Relaxed structures from a DFT study of Ge on Si's site next to Mg on Si's site in SiO2 (P3221)

They can include metastable forms, forms that only their symmetry keeps from distorting, and reference structures, such as a clean host or a free molecule. Many lattices were held, and may come from another functional. Learned potentials proposed many of the starting structures, and made any amorphous part.

A supercell with the defect (1 Ge, 1 Mg, 96 O and 46 Si atoms, charge -2), relaxed in r2SCAN:
144
Lattice="-12.2981 4.2602 0 -2.4596 -12.7805 0 7.3788 4.2602 10.8321" pbc="T T T"
Si -8.454 -6.258 0.01
Ge -13.448 -6.099 0.008
Si -11.027 -2.013 -0.001
O -11.763 -6.084 0.529
O -6.995 -5.94 0.617
O -2.178 -5.928 0.586
O -12.016 2.447 0.626
O -7.076 2.503 0.621
O -4.57 -10.391 0.661
O -9.571 -1.747 0.651
O -4.662 -1.726 0.672
O -7.11 -2.501 1.136
O -4.603 1.723 1.104
O -9.381 -6.797 1.226
O -12.027 -2.481 1.173
O -2.194 -2.486 1.156
O -9.535 1.763 1.153
O -2.066 -11.137 1.318
O -4.541 -6.588 1.303
Si -1.221 -6.491 1.748
Si -3.556 -10.833 1.84
Si -10.892 -6.581 1.772
Si -6.042 -6.439 1.828
Si -3.648 -2.255 1.816
Si -8.557 -2.245 1.805
Si -10.999 1.991 1.792
Si -6.045 1.997 1.767
O -11.468 -7.95 2.408
O -6.595 -7.842 2.398
O -11.493 0.606 2.449
O -6.593 0.64 2.446
O -1.724 -7.841 2.471
O -9.072 -3.627 2.455
O -4.178 -3.619 2.489
O -1.644 0.579 2.506
O -1.126 -5.363 2.926
O -8.47 -1.11 2.95
O 1.362 -1.134 2.941
O -5.946 3.129 2.917
O -3.557 -9.67 2.976
O -10.887 -5.474 2.955
O -6.09 -5.354 3.032
O -3.551 -1.145 2.99
Si -7.489 -8.497 3.57
Si -2.633 -8.514 3.612
Si -10.001 -4.295 3.599
Si -0.151 -4.277 3.596
Si -7.527 0.021 3.618
Si -2.607 -0.016 3.649
Si -9.983 4.267 3.569
Si -5.112 -4.234 3.659
O -11.001 -3.196 4.221
O 1.387 1.161 4.213
O -8.442 -7.396 4.264
O -3.577 -7.402 4.303
O -6.031 -3.097 4.315
O -1.032 -3.107 4.273
O -3.532 1.147 4.268
O -8.458 1.167 4.268
O 0.78 -4.937 4.738
O -9.065 3.668 4.747
O -4.027 3.684 4.685
O -1.672 -9.135 4.765
O -9.053 -4.899 4.758
O -4.156 -4.885 4.792
O -6.589 -0.618 4.754
O -1.69 -0.636 4.829
Si -8.531 -6.271 5.423
Si -3.631 -6.263 5.443
Si 1.309 -6.321 5.379
Si -8.486 2.316 5.418
Si -3.564 2.311 5.395
Si 1.319 2.26 5.396
Si -6.113 -1.972 5.488
Si -1.125 -2.011 5.459
O -9.508 -1.887 5.95
O -2.087 2.516 6.024
O 2.777 2.481 6.048
O -7.009 2.634 5.963
O -7.075 -6.019 6.069
O -2.167 -6.013 6.077
O -4.62 -1.765 6.078
O 0.316 -1.743 6.123
O -4.624 -6.763 6.616
O 0.301 -6.785 6.559
O -7.105 -2.508 6.628
O -2.154 -2.548 6.585
O 2.801 -2.405 6.591
O 0.33 1.747 6.572
O -4.552 1.904 6.575
O -7.079 5.997 6.58
Si -6.084 1.948 7.146
Si -6.092 -6.528 7.248
Si -1.136 -6.509 7.222
Si -3.615 -2.285 7.226
Si -1.128 2.002 7.218
Si 3.756 1.951 7.227
Si -8.609 -2.352 7.252
Si 1.364 -2.215 7.283
O -6.6 0.536 7.541
O -9.124 -3.861 7.68
O -1.665 -7.884 7.882
O -4.133 -3.675 7.861
O 0.846 -3.626 7.865
O -1.67 0.632 7.874
O 3.229 0.565 7.856
O -4.177 4.868 7.86
O -6.015 -5.42 8.416
O -1.029 -5.384 8.374
O -3.504 -1.171 8.386
O 1.341 -1.088 8.447
O 3.783 3.026 8.432
O -6.04 3.062 8.356
O -1.064 3.131 8.379
O 3.523 -5.682 8.49
Si 2.312 -8.584 8.962
Si -0.062 -4.265 9.032
Si -5.114 -4.225 9.032
Mg 4.555 -4.186 8.981
Si -2.596 -0.017 9.038
Si -5.125 4.202 8.998
Si -0.167 4.299 9.034
Si 2.282 0.065 9.079
O 1.388 -7.44 9.631
O -6.081 -3.073 9.572
O 3.486 -2.754 9.566
O 1.326 1.286 9.577
O -1.117 5.46 9.63
O -1 -3.127 9.692
O -3.53 1.116 9.69
O -6.052 5.347 9.667
O 5.722 3.608 10.138
O 0.844 -4.918 10.19
O -4.175 -4.834 10.215
O -1.652 -0.637 10.196
O -4.155 3.62 10.159
O 0.729 3.724 10.251
O 3.141 -0.34 10.387
O -6.621 -0.296 10.489
Si 1.375 -6.316 10.792
Si 3.689 -1.841 10.811
Si 6.199 2.226 10.81
Si 1.272 2.312 10.824
Si -1.169 6.558 10.822
